Relaxed structures: Sc3As2Te

One point defect at a time was put into Sc3As2Te: Te-on-Sc antisite (next to 3 As and 3 Te); As vacancy. The perfect cell has 48 atoms. Its lattice was held, and the atoms relaxed.

A neutral Te-on-Sc antisite (next to 3 As and 3 Te) in Sc3As2Te (P63/mmc), 48-atom cell, relaxed in r2SCAN:
{"group": "P3m1", "cell": {"a": 7.908, "c": 19.529}, "sites": [["As", "1a", 0, 0, 0.581], ["As", "1a", 0, 0, 0.9193], ["As", "1c", "2/3", "1/3", 0.0807], ["As", "1c", "2/3", "1/3", 0.4247], ["As", "3d", 0.0001, 0.5, 0.5805], ["As", "3d", 0.1668, 0.3337, 0.4226], ["As", "3d", 0.1905, 0.3811, 0.0796], ["As", "3d", 0.5032, 0.0063, 0.9177], ["Sc", "1a", 0, 0, 0.3504], ["Sc", "1b", "1/3", "2/3", 0.5015], ["Sc", "1b", "1/3", "2/3", 0.9854], ["Sc", "1c", "2/3", "1/3", 0.6516], ["Sc", "1c", "2/3", "1/3", 0.8453], ["Sc", "3d", 0.1647, 0.3294, 0.847], ["Sc", "3d", 0.1672, 0.3343, 0.6518], ["Sc", "3d", 0.3319, 0.1659, 0.0007], ["Sc", "3d", 0.3319, 0.166, 0.5019], ["Sc", "3d", 0.5025, 0.0051, 0.3511], ["Sc", "3d", 0.504, 0.008, 0.1587], ["Te", "1a", 0, 0, 0.1088], ["Te", "1b", "1/3", "2/3", 0.254], ["Te", "1b", "1/3", "2/3", 0.7502], ["Te", "3d", 0.331, 0.1655, 0.2551], ["Te", "3d", 0.3328, 0.1664, 0.7492]]}

A neutral Te-on-Sc antisite (next to 3 As and 3 Te) in Sc3As2Te (P63/mmc), 48-atom cell, relaxed in PBEsol:
{"group": "P3m1", "cell": {"a": 7.816, "c": 19.271}, "sites": [["As", "1a", 0, 0, 0.5806], ["As", "1a", 0, 0, 0.9201], ["As", "1c", "2/3", "1/3", 0.0801], ["As", "1c", "2/3", "1/3", 0.4245], ["As", "3d", 0.1672, 0.3344, 0.4229], ["As", "3d", 0.1901, 0.3802, 0.0793], ["As", "3d", 0.5001, 0.0002, 0.5801], ["As", "3d", 0.5037, 0.0073, 0.918], ["Sc", "1a", 0, 0, 0.3514], ["Sc", "1b", "1/3", "2/3", 0.5016], ["Sc", "1b", "1/3", "2/3", 0.9845], ["Sc", "1c", "2/3", "1/3", 0.6518], ["Sc", "1c", "2/3", "1/3", 0.8446], ["Sc", "3d", 0.1647, 0.3295, 0.8468], ["Sc", "3d", 0.1672, 0.3345, 0.6518], ["Sc", "3d", 0.3316, 0.1658, 0.0007], ["Sc", "3d", 0.3321, 0.1661, 0.5018], ["Sc", "3d", 0.5021, 0.0043, 0.3508], ["Sc", "3d", 0.5049, 0.0098, 0.1591], ["Te", "1a", 0, 0, 0.1126], ["Te", "1b", "1/3", "2/3", 0.2536], ["Te", "1b", "1/3", "2/3", 0.7502], ["Te", "3d", 0.3281, 0.164, 0.2546], ["Te", "3d", 0.3324, 0.1662, 0.7491]]}

A neutral As vacancy in Sc3As2Te (P63/mmc), 48-atom cell, relaxed in r2SCAN:
{"group": "P3m1", "cell": {"a": 7.908, "c": 19.529}, "sites": [["As", "1a", 0, 0, 0.9204], ["As", "1c", "2/3", "1/3", 0.0795], ["As", "1c", "2/3", "1/3", 0.4199], ["As", "3d", 0.1653, 0.3307, 0.4228], ["As", "3d", 0.1668, 0.3335, 0.0795], ["As", "3d", 0.5002, 0.0003, 0.9197], ["As", "3d", 0.5002, 0.0004, 0.5798], ["Sc", "1a", 0, 0, 0.1516], ["Sc", "1a", 0, 0, 0.3501], ["Sc", "1b", "1/3", "2/3", 0.5012], ["Sc", "1b", "1/3", "2/3", 0.9997], ["Sc", "1c", "2/3", "1/3", 0.6506], ["Sc", "1c", "2/3", "1/3", 0.8473], ["Sc", "3d", 0.0024, 0.5012, 0.3492], ["Sc", "3d", 0.1663, 0.3326, 0.8481], ["Sc", "3d", 0.1679, 0.3358, 0.6513], ["Sc", "3d", 0.3336, 0.1668, 0.9998], ["Sc", "3d", 0.3431, 0.1715, 0.4995], ["Sc", "3d", 0.5002, 0.0004, 0.1517], ["Te", "1b", "1/3", "2/3", 0.2506], ["Te", "1b", "1/3", "2/3", 0.7477], ["Te", "3d", 0.3303, 0.1652, 0.7487], ["Te", "3d", 0.3331, 0.1666, 0.2506]]}

A neutral As vacancy in Sc3As2Te (P63/mmc), 48-atom cell, relaxed in PBEsol:
{"group": "P3m1", "cell": {"a": 7.816, "c": 19.271}, "sites": [["As", "1a", 0, 0, 0.9206], ["As", "1c", "2/3", "1/3", 0.0791], ["As", "1c", "2/3", "1/3", 0.4205], ["As", "3d", 0.1655, 0.3309, 0.423], ["As", "3d", 0.1667, 0.3335, 0.0792], ["As", "3d", 0.5002, 0.0004, 0.5796], ["As", "3d", 0.5002, 0.0004, 0.92], ["Sc", "1a", 0, 0, 0.1518], ["Sc", "1a", 0, 0, 0.3497], ["Sc", "1b", "1/3", "2/3", 0.5011], ["Sc", "1b", "1/3", "2/3", 0.9997], ["Sc", "1c", "2/3", "1/3", 0.651], ["Sc", "1c", "2/3", "1/3", 0.8471], ["Sc", "3d", 0.0021, 0.501, 0.3489], ["Sc", "3d", 0.1665, 0.333, 0.8479], ["Sc", "3d", 0.1672, 0.3344, 0.6513], ["Sc", "3d", 0.3336, 0.1668, 0.9998], ["Sc", "3d", 0.341, 0.1705, 0.4997], ["Sc", "3d", 0.5002, 0.0004, 0.152], ["Te", "1b", "1/3", "2/3", 0.2505], ["Te", "1b", "1/3", "2/3", 0.7474], ["Te", "3d", 0.3304, 0.1652, 0.7488], ["Te", "3d", 0.3333, 0.1666, 0.2506]]}
